Relaxed crystal structures

Cs6Cr2O7 (P21/c), relaxed in HSE06:
{"group": "P2_1/c", "cell": {"a": 7.267, "b": 9.799, "c": 12.244, "beta": 125.55}, "sites": [["Cs", "4e", 0.0962, 0.2136, 0.2211], ["Cs", "4e", 0.2964, 0.5282, 0.0485], ["Cs", "4e", 0.4555, 0.1447, 0.0843], ["Cr", "4e", 0.1713, 0.6334, 0.6256], ["O", "2a", 0, 0, 0], ["O", "4e", 0.0014, 0.7198, 0.0678], ["O", "4e", 0.2337, 0.5831, 0.7806], ["O", "4e", 0.4167, 0.6601, 0.6338]]}

Cs24Cr7O25(SO3) (P1), relaxed in HSE06:
{"group": "P1", "cell": {"a": 12.291, "b": 12.008, "c": 12.725, "alpha": 108, "beta": 70.64, "gamma": 69.38}, "sites": [["Cs", "1a", 0.7864, 0.4338, 0.6549], ["Cs", "1a", 0.203, 0.0753, 0.8805], ["Cs", "1a", 0.32, 0.5087, 0.815], ["Cs", "1a", 0.6871, 0.9997, 0.7157], ["Cs", "1a", 0.4746, 0.36, 0.433], ["Cs", "1a", 0.524, 0.1476, 0.1216], ["Cs", "1a", 0.9779, 0.9234, 0.3796], ["Cs", "1a", 0.0009, 0.6078, 0.1744], ["Cs", "1a", 0.8582, 0.2189, 0.3004], ["Cs", "1a", 0.1264, 0.3004, 0.2455], ["Cs", "1a", 0.3069, 0.1966, 0.6438], ["Cs", "1a", 0.6593, 0.3238, 0.9102], ["Cs", "1a", 0.8071, 0.9262, 0.1484], ["Cs", "1a", 0.1954, 0.5894, 0.3896], ["Cs", "1a", 0.2815, 0.041, 0.3321], ["Cs", "1a", 0.7039, 0.4857, 0.2201], ["Cs", "1a", 0.474, 0.8535, 0.9328], ["Cs", "1a", 0.5269, 0.6547, 0.6011], ["Cs", "1a", 0.9415, 0.4365, 0.8959], ["Cs", "1a", 0.0253, 0.086, 0.6494], ["Cs", "1a", 0.8501, 0.7353, 0.8127], ["Cs", "1a", 0.1501, 0.7802, 0.722], ["Cs", "1a", 0.3454, 0.6876, 0.1311], ["Cs", "1a", 0.6332, 0.8748, 0.4299], ["S", "1a", 0.3451, 0.3047, 0.9719], ["Cr", "1a", 0.6546, 0.2117, 0.5712], ["Cr", "1a", 0.8717, 0.1094, 0.9897], ["Cr", "1a", 0.1215, 0.4111, 0.5496], ["Cr", "1a", 0.368, 0.7868, 0.4233], ["Cr", "1a", 0.6209, 0.7363, 0.1276], ["Cr", "1a", 0.8564, 0.6282, 0.5082], ["Cr", "1a", 0.14, 0.8904, 0.0295], ["O", "1a", 0.007, 0, 0.0079], ["O", "1a", 0.5258, 0.1896, 0.6526], ["O", "1a", 0.2819, 0.7936, 0.8765], ["O", "1a", 0.7143, 0.7255, 0.6607], ["O", "1a", 0.7771, 0.1757, 0.6217], ["O", "1a", 0.2221, 0.34, 0.9546], ["O", "1a", 0.3869, 0.1664, 0.9666], ["O", "1a", 0.5941, 0.3801, 0.5935], ["O", "1a", 0.9016, 0.7309, 0.4546], ["O", "1a", 0.0975, 0.7863, 0.0817], ["O", "1a", 0.2943, 0.4059, 0.1094], ["O", "1a", 0.7278, 0.0961, 0.4076], ["O", "1a", 0.8448, 0.007, 0.8822], ["O", "1a", 0.1501, 0.512, 0.6568], ["O", "1a", -0.0092, 0.5227, 0.5294], ["O", "1a", 0.4939, 0.7666, 0.2777], ["O", "1a", 0.2647, 0.3083, 0.3983], ["O", "1a", 0.7273, 0.2104, 0.1389], ["O", "1a", 0.7695, 0.686, 0.1348], ["O", "1a", 0.2227, 0.8355, 0.4099], ["O", "1a", 0.418, 0.6325, 0.4241], ["O", "1a", 0.5707, 0.8856, 0.1176], ["O", "1a", 0.9201, 0.2115, 0.9355], ["O", "1a", 0.0682, 0.3123, 0.6037], ["O", "1a", 0.3434, 0.9136, 0.5573], ["O", "1a", 0.6406, 0.6039, 1.0004], ["O", "1a", 0.8341, 0.5209, 0.4], ["O", "1a", 0.1702, 0.9929, 0.1337]]}

Cs24Cr7O24(AsO4) (P1), relaxed in HSE06:
{"group": "P1", "cell": {"a": 12.247, "b": 12.265, "c": 12.507, "alpha": 107.97, "beta": 70.12, "gamma": 69.19}, "sites": [["Cs", "1a", 0.7864, 0.4338, 0.6549], ["Cs", "1a", 0.2015, 0.0601, 0.8505], ["Cs", "1a", 0.2944, 0.5255, 0.8097], ["Cs", "1a", 0.7035, 0.9777, 0.692], ["Cs", "1a", 0.4687, 0.3654, 0.4141], ["Cs", "1a", 0.5227, 0.1361, 0.0972], ["Cs", "1a", 0.9736, 0.9132, 0.3666], ["Cs", "1a", 0.0107, 0.5953, 0.1499], ["Cs", "1a", 0.8572, 0.2189, 0.2922], ["Cs", "1a", 0.1339, 0.2903, 0.2199], ["Cs", "1a", 0.357, 0.1827, 0.6066], ["Cs", "1a", 0.6447, 0.3176, 0.8989], ["Cs", "1a", 0.7825, 0.9332, 0.1611], ["Cs", "1a", 0.2022, 0.5729, 0.3601], ["Cs", "1a", 0.2836, 0.0338, 0.3191], ["Cs", "1a", 0.7038, 0.4711, 0.1945], ["Cs", "1a", 0.4658, 0.8591, 0.9185], ["Cs", "1a", 0.5257, 0.6389, 0.59], ["Cs", "1a", 0.9616, 0.4157, 0.8755], ["Cs", "1a", 0.0284, 0.0862, 0.636], ["Cs", "1a", 0.8467, 0.7222, 0.8088], ["Cs", "1a", 0.1389, 0.7798, 0.7054], ["Cs", "1a", 0.3491, 0.6829, 0.1059], ["Cs", "1a", 0.639, 0.824, 0.4099], ["As", "1a", 0.3433, 0.2783, 0.9306], ["Cr", "1a", 0.6614, 0.2132, 0.5637], ["Cr", "1a", 0.8601, 0.103, 0.9839], ["Cr", "1a", 0.1285, 0.3994, 0.5311], ["Cr", "1a", 0.3634, 0.7783, 0.4064], ["Cr", "1a", 0.6255, 0.7244, 0.1047], ["Cr", "1a", 0.8606, 0.6121, 0.491], ["Cr", "1a", 0.1287, 0.8889, 0.0225], ["O", "1a", -0.0049, -0.0029, 0.0032], ["O", "1a", 0.4655, 0.2627, 0.8017], ["O", "1a", 0.2737, 0.7909, 0.8659], ["O", "1a", 0.7149, 0.7125, 0.6465], ["O", "1a", 0.7856, 0.1722, 0.6113], ["O", "1a", 0.2006, 0.3243, 0.9196], ["O", "1a", 0.3923, 0.1301, 0.9307], ["O", "1a", 0.5874, 0.3744, 0.5786], ["O", "1a", 0.9101, 0.7102, 0.4352], ["O", "1a", 0.0828, 0.7872, 0.0746], ["O", "1a", 0.3108, 0.396, 0.0717], ["O", "1a", 0.6539, 0.0821, 0.4599], ["O", "1a", 0.831, 0.001, 0.8787], ["O", "1a", 0.1573, 0.5021, 0.6365], ["O", "1a", -0.0062, 0.5057, 0.5118], ["O", "1a", 0.4941, 0.7508, 0.2548], ["O", "1a", 0.2721, 0.2968, 0.3742], ["O", "1a", 0.7162, 0.2053, 0.1406], ["O", "1a", 0.7726, 0.6761, 0.1158], ["O", "1a", 0.2171, 0.825, 0.3938], ["O", "1a", 0.414, 0.6292, 0.412], ["O", "1a", 0.5744, 0.8737, 0.0992], ["O", "1a", 0.9092, 0.2005, 0.9263], ["O", "1a", 0.0794, 0.3024, 0.5892], ["O", "1a", 0.3385, 0.9064, 0.54], ["O", "1a", 0.6499, 0.5966, 0.9708], ["O", "1a", 0.8355, 0.5097, 0.3811], ["O", "1a", 0.1558, 0.988, 0.1324]]}

Cs24Cr7MoO28 (P1), relaxed in HSE06:
{"group": "P1", "cell": {"a": 12.228, "b": 12.245, "c": 12.532, "alpha": 108.14, "beta": 69.16, "gamma": 69.91}, "sites": [["Cs", "1a", 0.7864, 0.4338, 0.6549], ["Cs", "1a", 0.2114, 0.0675, 0.8482], ["Cs", "1a", 0.2872, 0.5303, 0.8032], ["Cs", "1a", 0.7152, 0.9714, 0.6934], ["Cs", "1a", 0.4715, 0.3661, 0.4136], ["Cs", "1a", 0.5308, 0.1331, 0.094], ["Cs", "1a", 0.9723, 0.9161, 0.3668], ["Cs", "1a", 0.0272, 0.5852, 0.1365], ["Cs", "1a", 0.8516, 0.2144, 0.3014], ["Cs", "1a", 0.1388, 0.2815, 0.2123], ["Cs", "1a", 0.3576, 0.1782, 0.5894], ["Cs", "1a", 0.6536, 0.3228, 0.9066], ["Cs", "1a", 0.7902, 0.9299, 0.1539], ["Cs", "1a", 0.2108, 0.5699, 0.3526], ["Cs", "1a", 0.2889, 0.0281, 0.3105], ["Cs", "1a", 0.715, 0.4702, 0.194], ["Cs", "1a", 0.4723, 0.8597, 0.9159], ["Cs", "1a", 0.5288, 0.6385, 0.5896], ["Cs", "1a", 0.9737, 0.4149, 0.8657], ["Cs", "1a", 0.0305, 0.0862, 0.6338], ["Cs", "1a", 0.854, 0.7178, 0.8021], ["Cs", "1a", 0.145, 0.7857, 0.7022], ["Cs", "1a", 0.3541, 0.6786, 0.0999], ["Cs", "1a", 0.6456, 0.8225, 0.4071], ["Mo", "1a", 0.3701, 0.277, 0.9093], ["Cr", "1a", 0.6353, 0.2231, 0.5936], ["Cr", "1a", 0.8675, 0.1049, 0.9829], ["Cr", "1a", 0.132, 0.3957, 0.5212], ["Cr", "1a", 0.3675, 0.7778, 0.4053], ["Cr", "1a", 0.6341, 0.7213, 0.1011], ["Cr", "1a", 0.8662, 0.6086, 0.4835], ["Cr", "1a", 0.1338, 0.8933, 0.0209], ["O", "1a", 0.0004, 0.0009, 0.0031], ["O", "1a", 0.4947, 0.2478, 0.7353], ["O", "1a", 0.2794, 0.7953, 0.8626], ["O", "1a", 0.7203, 0.7092, 0.6415], ["O", "1a", 0.7772, 0.178, 0.613], ["O", "1a", 0.2243, 0.3272, 0.8771], ["O", "1a", 0.4157, 0.1223, 0.9214], ["O", "1a", 0.5877, 0.3729, 0.5888], ["O", "1a", 0.9157, 0.7077, 0.4281], ["O", "1a", 0.0855, 0.7926, 0.0743], ["O", "1a", 0.3415, 0.4106, 0.0548], ["O", "1a", 0.6701, 0.0944, 0.4522], ["O", "1a", 0.8406, 0.0014, 0.8759], ["O", "1a", 0.1576, 0.4999, 0.6289], ["O", "1a", -0.0004, 0.5, 0.5005], ["O", "1a", 0.5008, 0.7507, 0.2539], ["O", "1a", 0.2794, 0.2929, 0.3643], ["O", "1a", 0.7209, 0.2078, 0.1404], ["O", "1a", 0.7806, 0.6754, 0.1125], ["O", "1a", 0.2211, 0.8242, 0.3938], ["O", "1a", 0.4176, 0.6295, 0.4117], ["O", "1a", 0.5844, 0.8693, 0.0941], ["O", "1a", 0.9178, 0.2019, 0.924], ["O", "1a", 0.0813, 0.2981, 0.578], ["O", "1a", 0.3401, 0.907, 0.5408], ["O", "1a", 0.6596, 0.5921, 0.9672], ["O", "1a", 0.8392, 0.5076, 0.3745], ["O", "1a", 0.1596, 0.994, 0.1313]]}

Cs24Cr7MoO28 (P1), relaxed in r2SCAN+U:
{"group": "P1", "cell": {"a": 12.22, "b": 12.169, "c": 12.452, "alpha": 107.92, "beta": 69.14, "gamma": 69.92}, "sites": [["Cs", "1a", 0.7864, 0.4338, 0.6549], ["Cs", "1a", 0.2154, 0.0614, 0.8428], ["Cs", "1a", 0.2874, 0.5259, 0.8004], ["Cs", "1a", 0.7184, 0.9692, 0.6913], ["Cs", "1a", 0.4753, 0.3609, 0.4102], ["Cs", "1a", 0.5309, 0.1311, 0.092], ["Cs", "1a", 0.9763, 0.9124, 0.3627], ["Cs", "1a", 0.0267, 0.5831, 0.1349], ["Cs", "1a", 0.8538, 0.2134, 0.3001], ["Cs", "1a", 0.1417, 0.2771, 0.2065], ["Cs", "1a", 0.3576, 0.1742, 0.5855], ["Cs", "1a", 0.6548, 0.3216, 0.9067], ["Cs", "1a", 0.791, 0.9296, 0.1525], ["Cs", "1a", 0.2135, 0.5645, 0.3485], ["Cs", "1a", 0.2884, 0.0236, 0.3068], ["Cs", "1a", 0.7181, 0.469, 0.1925], ["Cs", "1a", 0.4764, 0.8538, 0.9122], ["Cs", "1a", 0.5285, 0.6372, 0.5876], ["Cs", "1a", 0.9761, 0.4116, 0.8621], ["Cs", "1a", 0.0294, 0.0832, 0.6329], ["Cs", "1a", 0.8556, 0.7158, 0.8013], ["Cs", "1a", 0.1469, 0.7811, 0.6976], ["Cs", "1a", 0.3554, 0.674, 0.0952], ["Cs", "1a", 0.6473, 0.8219, 0.4063], ["Mo", "1a", 0.3715, 0.2729, 0.9068], ["Cr", "1a", 0.6375, 0.2209, 0.59], ["Cr", "1a", 0.8695, 0.1039, 0.9797], ["Cr", "1a", 0.1335, 0.3907, 0.5186], ["Cr", "1a", 0.3694, 0.7732, 0.4028], ["Cr", "1a", 0.6354, 0.7202, 0.0981], ["Cr", "1a", 0.8681, 0.6066, 0.4802], ["Cr", "1a", 0.1353, 0.8889, 0.0183], ["O", "1a", 0.0024, -0.0023, -0.0004], ["O", "1a", 0.4971, 0.2415, 0.7301], ["O", "1a", 0.282, 0.7904, 0.8591], ["O", "1a", 0.7211, 0.707, 0.6393], ["O", "1a", 0.7799, 0.1752, 0.6101], ["O", "1a", 0.2217, 0.3235, 0.8777], ["O", "1a", 0.4193, 0.1138, 0.9164], ["O", "1a", 0.5883, 0.3741, 0.5884], ["O", "1a", 0.9177, 0.7083, 0.4263], ["O", "1a", 0.0866, 0.786, 0.0708], ["O", "1a", 0.3439, 0.4089, 0.0535], ["O", "1a", 0.6725, 0.0932, 0.4455], ["O", "1a", 0.8426, 0.0014, 0.8692], ["O", "1a", 0.159, 0.4942, 0.6294], ["O", "1a", 0.0011, 0.4968, 0.4979], ["O", "1a", 0.5024, 0.7473, 0.2509], ["O", "1a", 0.282, 0.2885, 0.3606], ["O", "1a", 0.7218, 0.206, 0.1382], ["O", "1a", 0.7829, 0.6731, 0.1094], ["O", "1a", 0.2216, 0.8209, 0.3918], ["O", "1a", 0.4195, 0.6221, 0.4076], ["O", "1a", 0.5855, 0.8713, 0.0933], ["O", "1a", 0.9195, 0.2041, 0.9232], ["O", "1a", 0.0829, 0.2899, 0.5732], ["O", "1a", 0.3423, 0.9017, 0.541], ["O", "1a", 0.6611, 0.5918, 0.9607], ["O", "1a", 0.8415, 0.5057, 0.3683], ["O", "1a", 0.161, 0.9896, 0.1314]]}

Cs24Cr7O24(AsO4) (P1), relaxed in r2SCAN:
{"group": "P1", "cell": {"a": 12.219, "b": 12.184, "c": 12.396, "alpha": 107.68, "beta": 69.79, "gamma": 69.34}, "sites": [["Cs", "1a", 0.7864, 0.4338, 0.6549], ["Cs", "1a", 0.2097, 0.0558, 0.8424], ["Cs", "1a", 0.2945, 0.5225, 0.805], ["Cs", "1a", 0.7102, 0.9751, 0.6896], ["Cs", "1a", 0.4738, 0.3615, 0.4094], ["Cs", "1a", 0.5261, 0.1343, 0.0928], ["Cs", "1a", 0.9768, 0.9123, 0.3631], ["Cs", "1a", 0.0149, 0.5927, 0.145], ["Cs", "1a", 0.8591, 0.2183, 0.2933], ["Cs", "1a", 0.1391, 0.2849, 0.2097], ["Cs", "1a", 0.3593, 0.1786, 0.5978], ["Cs", "1a", 0.6471, 0.3172, 0.9012], ["Cs", "1a", 0.7857, 0.9335, 0.1586], ["Cs", "1a", 0.2087, 0.5665, 0.3516], ["Cs", "1a", 0.2844, 0.029, 0.3126], ["Cs", "1a", 0.7116, 0.4701, 0.192], ["Cs", "1a", 0.4726, 0.8561, 0.9128], ["Cs", "1a", 0.527, 0.6375, 0.587], ["Cs", "1a", 0.9697, 0.4129, 0.8683], ["Cs", "1a", 0.0287, 0.0834, 0.6348], ["Cs", "1a", 0.8516, 0.7192, 0.8054], ["Cs", "1a", 0.1439, 0.777, 0.6981], ["Cs", "1a", 0.3534, 0.6776, 0.0979], ["Cs", "1a", 0.6429, 0.8226, 0.4083], ["As", "1a", 0.3528, 0.2746, 0.9201], ["Cr", "1a", 0.6607, 0.2129, 0.5652], ["Cr", "1a", 0.8657, 0.1034, 0.9799], ["Cr", "1a", 0.1318, 0.3935, 0.5247], ["Cr", "1a", 0.3674, 0.7734, 0.402], ["Cr", "1a", 0.63, 0.7237, 0.0997], ["Cr", "1a", 0.8651, 0.6096, 0.4851], ["Cr", "1a", 0.1331, 0.8865, 0.0184], ["O", "1a", 0, -0.0047, -0.0012], ["O", "1a", 0.4759, 0.2574, 0.7876], ["O", "1a", 0.2797, 0.7878, 0.8603], ["O", "1a", 0.7178, 0.7098, 0.6421], ["O", "1a", 0.7866, 0.1714, 0.6112], ["O", "1a", 0.2081, 0.322, 0.9112], ["O", "1a", 0.4004, 0.126, 0.922], ["O", "1a", 0.5889, 0.3746, 0.5784], ["O", "1a", 0.9153, 0.7104, 0.4311], ["O", "1a", 0.0862, 0.7834, 0.0705], ["O", "1a", 0.3221, 0.3933, 0.0613], ["O", "1a", 0.6566, 0.0804, 0.4567], ["O", "1a", 0.8376, 0.0032, 0.8697], ["O", "1a", 0.1599, 0.4947, 0.6345], ["O", "1a", -0.0022, 0.5014, 0.5055], ["O", "1a", 0.4983, 0.7481, 0.2502], ["O", "1a", 0.2776, 0.292, 0.3664], ["O", "1a", 0.7194, 0.2043, 0.1376], ["O", "1a", 0.7784, 0.6744, 0.11], ["O", "1a", 0.2198, 0.8212, 0.3903], ["O", "1a", 0.4176, 0.6218, 0.4058], ["O", "1a", 0.5792, 0.8755, 0.096], ["O", "1a", 0.9151, 0.2047, 0.9257], ["O", "1a", 0.0826, 0.2932, 0.5802], ["O", "1a", 0.3415, 0.9003, 0.5398], ["O", "1a", 0.6554, 0.5971, 0.9617], ["O", "1a", 0.8398, 0.509, 0.3719], ["O", "1a", 0.161, 0.9852, 0.1301]]}

Cs24Cr7VO28 (P1), relaxed in HSE06:
{"group": "P1", "cell": {"a": 12.234, "b": 12.258, "c": 12.51, "alpha": 108.05, "beta": 70.07, "gamma": 69.28}, "sites": [["Cs", "1a", 0.7864, 0.4338, 0.6549], ["Cs", "1a", 0.202, 0.0631, 0.8539], ["Cs", "1a", 0.2937, 0.5265, 0.8095], ["Cs", "1a", 0.7013, 0.9781, 0.6936], ["Cs", "1a", 0.4691, 0.3652, 0.4145], ["Cs", "1a", 0.5223, 0.1368, 0.0967], ["Cs", "1a", 0.9718, 0.9137, 0.3686], ["Cs", "1a", 0.0141, 0.593, 0.1474], ["Cs", "1a", 0.8565, 0.2192, 0.2943], ["Cs", "1a", 0.1351, 0.2899, 0.2193], ["Cs", "1a", 0.3556, 0.1831, 0.6075], ["Cs", "1a", 0.6438, 0.3189, 0.9003], ["Cs", "1a", 0.7822, 0.9339, 0.1618], ["Cs", "1a", 0.202, 0.5744, 0.3622], ["Cs", "1a", 0.2833, 0.0341, 0.3194], ["Cs", "1a", 0.7042, 0.4716, 0.1956], ["Cs", "1a", 0.4677, 0.8557, 0.9185], ["Cs", "1a", 0.5256, 0.6392, 0.5904], ["Cs", "1a", 0.9595, 0.4166, 0.8753], ["Cs", "1a", 0.0279, 0.0866, 0.6373], ["Cs", "1a", 0.8478, 0.7227, 0.8084], ["Cs", "1a", 0.1394, 0.7821, 0.7061], ["Cs", "1a", 0.3481, 0.6826, 0.1077], ["Cs", "1a", 0.6399, 0.8244, 0.4099], ["V", "1a", 0.3464, 0.2781, 0.928], ["Cr", "1a", 0.6593, 0.2142, 0.567], ["Cr", "1a", 0.86, 0.1038, 0.9849], ["Cr", "1a", 0.129, 0.3994, 0.5305], ["Cr", "1a", 0.3634, 0.7794, 0.4075], ["Cr", "1a", 0.6255, 0.7251, 0.1054], ["Cr", "1a", 0.8611, 0.6114, 0.4904], ["Cr", "1a", 0.1288, 0.8898, 0.0231], ["O", "1a", -0.0051, -0.002, 0.0043], ["O", "1a", 0.47, 0.2593, 0.7972], ["O", "1a", 0.2735, 0.7911, 0.8661], ["O", "1a", 0.7154, 0.712, 0.6461], ["O", "1a", 0.7852, 0.173, 0.6127], ["O", "1a", 0.2028, 0.3245, 0.9166], ["O", "1a", 0.3961, 0.1291, 0.9283], ["O", "1a", 0.5858, 0.3752, 0.5811], ["O", "1a", 0.9104, 0.7094, 0.4342], ["O", "1a", 0.0829, 0.7885, 0.076], ["O", "1a", 0.3153, 0.3982, 0.0681], ["O", "1a", 0.6535, 0.0821, 0.4616], ["O", "1a", 0.831, 0.0018, 0.8793], ["O", "1a", 0.1577, 0.5025, 0.6359], ["O", "1a", -0.0056, 0.5054, 0.5111], ["O", "1a", 0.4939, 0.7518, 0.2557], ["O", "1a", 0.2726, 0.2968, 0.3734], ["O", "1a", 0.7158, 0.206, 0.1416], ["O", "1a", 0.773, 0.6762, 0.1158], ["O", "1a", 0.2167, 0.8259, 0.3953], ["O", "1a", 0.414, 0.6302, 0.4129], ["O", "1a", 0.5748, 0.8745, 0.1001], ["O", "1a", 0.9091, 0.2016, 0.9276], ["O", "1a", 0.0799, 0.3024, 0.5886], ["O", "1a", 0.3384, 0.9076, 0.5413], ["O", "1a", 0.649, 0.5979, 0.9714], ["O", "1a", 0.8364, 0.508, 0.3808], ["O", "1a", 0.1566, 0.9896, 0.132]]}

Cs24Cr7WO28 (P1), relaxed in HSE06:
{"group": "P1", "cell": {"a": 12.336, "b": 12.271, "c": 12.518, "alpha": 108.18, "beta": 69, "gamma": 69.69}, "sites": [["Cs", "1a", 0.7864, 0.4338, 0.6549], ["Cs", "1a", 0.2088, 0.0627, 0.8501], ["Cs", "1a", 0.2799, 0.5303, 0.808], ["Cs", "1a", 0.7356, 0.9667, 0.6887], ["Cs", "1a", 0.4671, 0.3677, 0.418], ["Cs", "1a", 0.5266, 0.1396, 0.0956], ["Cs", "1a", 0.9802, 0.9105, 0.3623], ["Cs", "1a", 0.0171, 0.5789, 0.1418], ["Cs", "1a", 0.8437, 0.2084, 0.3089], ["Cs", "1a", 0.1199, 0.2729, 0.2338], ["Cs", "1a", 0.3594, 0.1761, 0.5859], ["Cs", "1a", 0.6735, 0.3179, 0.8986], ["Cs", "1a", 0.7852, 0.9269, 0.1589], ["Cs", "1a", 0.2173, 0.5534, 0.3383], ["Cs", "1a", 0.2925, 0.0218, 0.3136], ["Cs", "1a", 0.7149, 0.465, 0.1982], ["Cs", "1a", 0.4642, 0.869, 0.9245], ["Cs", "1a", 0.5279, 0.6367, 0.5957], ["Cs", "1a", 0.9755, 0.4111, 0.8647], ["Cs", "1a", 0.0375, 0.078, 0.632], ["Cs", "1a", 0.8479, 0.7186, 0.8101], ["Cs", "1a", 0.1444, 0.7779, 0.704], ["Cs", "1a", 0.3659, 0.6641, 0.0891], ["Cs", "1a", 0.6398, 0.8219, 0.4179], ["W", "1a", 0.3736, 0.2697, 0.9138], ["Cr", "1a", 0.6312, 0.2283, 0.6062], ["Cr", "1a", 0.8696, 0.0991, 0.9875], ["Cr", "1a", 0.1274, 0.3964, 0.5284], ["Cr", "1a", 0.3678, 0.7689, 0.4021], ["Cr", "1a", 0.6353, 0.7165, 0.1018], ["Cr", "1a", 0.8638, 0.6114, 0.4903], ["Cr", "1a", 0.1318, 0.8862, 0.0268], ["O", "1a", 0.0004, -0.0042, 0.0095], ["O", "1a", 0.4908, 0.2857, 0.7718], ["O", "1a", 0.2803, 0.7906, 0.8696], ["O", "1a", 0.7168, 0.7186, 0.6483], ["O", "1a", 0.7812, 0.1779, 0.609], ["O", "1a", 0.2461, 0.3002, 0.8637], ["O", "1a", 0.3417, 0.1638, 0.9793], ["O", "1a", 0.5869, 0.37, 0.5873], ["O", "1a", 0.9187, 0.7034, 0.4272], ["O", "1a", 0.0823, 0.7834, 0.0746], ["O", "1a", 0.4227, 0.3472, 0.0252], ["O", "1a", 0.6513, 0.0958, 0.4795], ["O", "1a", 0.8466, -0.0062, 0.8781], ["O", "1a", 0.1501, 0.4973, 0.6414], ["O", "1a", -0.0051, 0.5053, 0.5108], ["O", "1a", 0.5023, 0.7355, 0.2474], ["O", "1a", 0.276, 0.2954, 0.3723], ["O", "1a", 0.7227, 0.2018, 0.1459], ["O", "1a", 0.7791, 0.6712, 0.1164], ["O", "1a", 0.2236, 0.812, 0.3887], ["O", "1a", 0.4163, 0.6249, 0.4161], ["O", "1a", 0.5824, 0.8677, 0.1013], ["O", "1a", 0.9209, 0.1953, 0.9289], ["O", "1a", 0.0771, 0.2959, 0.5798], ["O", "1a", 0.338, 0.9041, 0.5344], ["O", "1a", 0.6685, 0.59, 0.96], ["O", "1a", 0.8336, 0.5111, 0.3849], ["O", "1a", 0.1533, 0.9828, 0.1441]]}

Cs24Cr7NbO28 (P1), relaxed in HSE06:
{"group": "P1", "cell": {"a": 12.323, "b": 12.291, "c": 12.534, "alpha": 108.15, "beta": 68.66, "gamma": 70.49}, "sites": [["Cs", "1a", 0.7864, 0.4338, 0.6549], ["Cs", "1a", 0.1905, 0.0676, 0.8621], ["Cs", "1a", 0.2628, 0.5448, 0.8211], ["Cs", "1a", 0.712, 0.97, 0.7011], ["Cs", "1a", 0.4535, 0.3755, 0.4261], ["Cs", "1a", 0.517, 0.1332, 0.1055], ["Cs", "1a", 0.9599, 0.9225, 0.3752], ["Cs", "1a", -0.007, 0.5988, 0.1615], ["Cs", "1a", 0.8353, 0.2205, 0.3076], ["Cs", "1a", 0.1139, 0.2991, 0.2429], ["Cs", "1a", 0.3383, 0.177, 0.5969], ["Cs", "1a", 0.6463, 0.3295, 0.918], ["Cs", "1a", 0.7727, 0.9319, 0.1631], ["Cs", "1a", 0.1798, 0.5809, 0.3789], ["Cs", "1a", 0.2729, 0.0319, 0.3196], ["Cs", "1a", 0.6929, 0.4799, 0.2108], ["Cs", "1a", 0.457, 0.8631, 0.9247], ["Cs", "1a", 0.514, 0.6403, 0.6019], ["Cs", "1a", 0.9509, 0.4212, 0.8832], ["Cs", "1a", 0.0173, 0.0889, 0.6447], ["Cs", "1a", 0.846, 0.7104, 0.799], ["Cs", "1a", 0.1282, 0.7878, 0.7138], ["Cs", "1a", 0.3385, 0.6825, 0.1135], ["Cs", "1a", 0.624, 0.8283, 0.4252], ["Nb", "1a", 0.3519, 0.2843, 0.9182], ["Cr", "1a", 0.6238, 0.2287, 0.6053], ["Cr", "1a", 0.8514, 0.1092, 0.9948], ["Cr", "1a", 0.1391, 0.3865, 0.5389], ["Cr", "1a", 0.3483, 0.7855, 0.418], ["Cr", "1a", 0.6166, 0.725, 0.1118], ["Cr", "1a", 0.8402, 0.6244, 0.4948], ["Cr", "1a", 0.1129, 0.8996, 0.0353], ["O", "1a", -0.0178, 0.0074, 0.0167], ["O", "1a", 0.4897, 0.2524, 0.761], ["O", "1a", 0.2591, 0.8028, 0.8773], ["O", "1a", 0.6912, 0.7262, 0.6541], ["O", "1a", 0.7644, 0.1855, 0.622], ["O", "1a", 0.1983, 0.3296, 0.9114], ["O", "1a", 0.3984, 0.1339, 0.9317], ["O", "1a", 0.5687, 0.3779, 0.6052], ["O", "1a", 0.8905, 0.7269, 0.4416], ["O", "1a", 0.0633, 0.7983, 0.086], ["O", "1a", 0.322, 0.4197, 0.0603], ["O", "1a", 0.6477, 0.1019, 0.4728], ["O", "1a", 0.8266, 0.0064, 0.8862], ["O", "1a", 0.1468, 0.5146, 0.6493], ["O", "1a", -0.0324, 0.5192, 0.5085], ["O", "1a", 0.4809, 0.7554, 0.2638], ["O", "1a", 0.2748, 0.2918, 0.3695], ["O", "1a", 0.7046, 0.2105, 0.1519], ["O", "1a", 0.7589, 0.6836, 0.1272], ["O", "1a", 0.2042, 0.8279, 0.4053], ["O", "1a", 0.3973, 0.6412, 0.4292], ["O", "1a", 0.5684, 0.8697, 0.1009], ["O", "1a", 0.9021, 0.207, 0.9373], ["O", "1a", 0.0727, 0.2944, 0.5991], ["O", "1a", 0.3199, 0.9187, 0.5509], ["O", "1a", 0.6456, 0.5916, 0.9785], ["O", "1a", 0.8123, 0.5275, 0.3809], ["O", "1a", 0.1353, 1.0001, 0.1486]]}
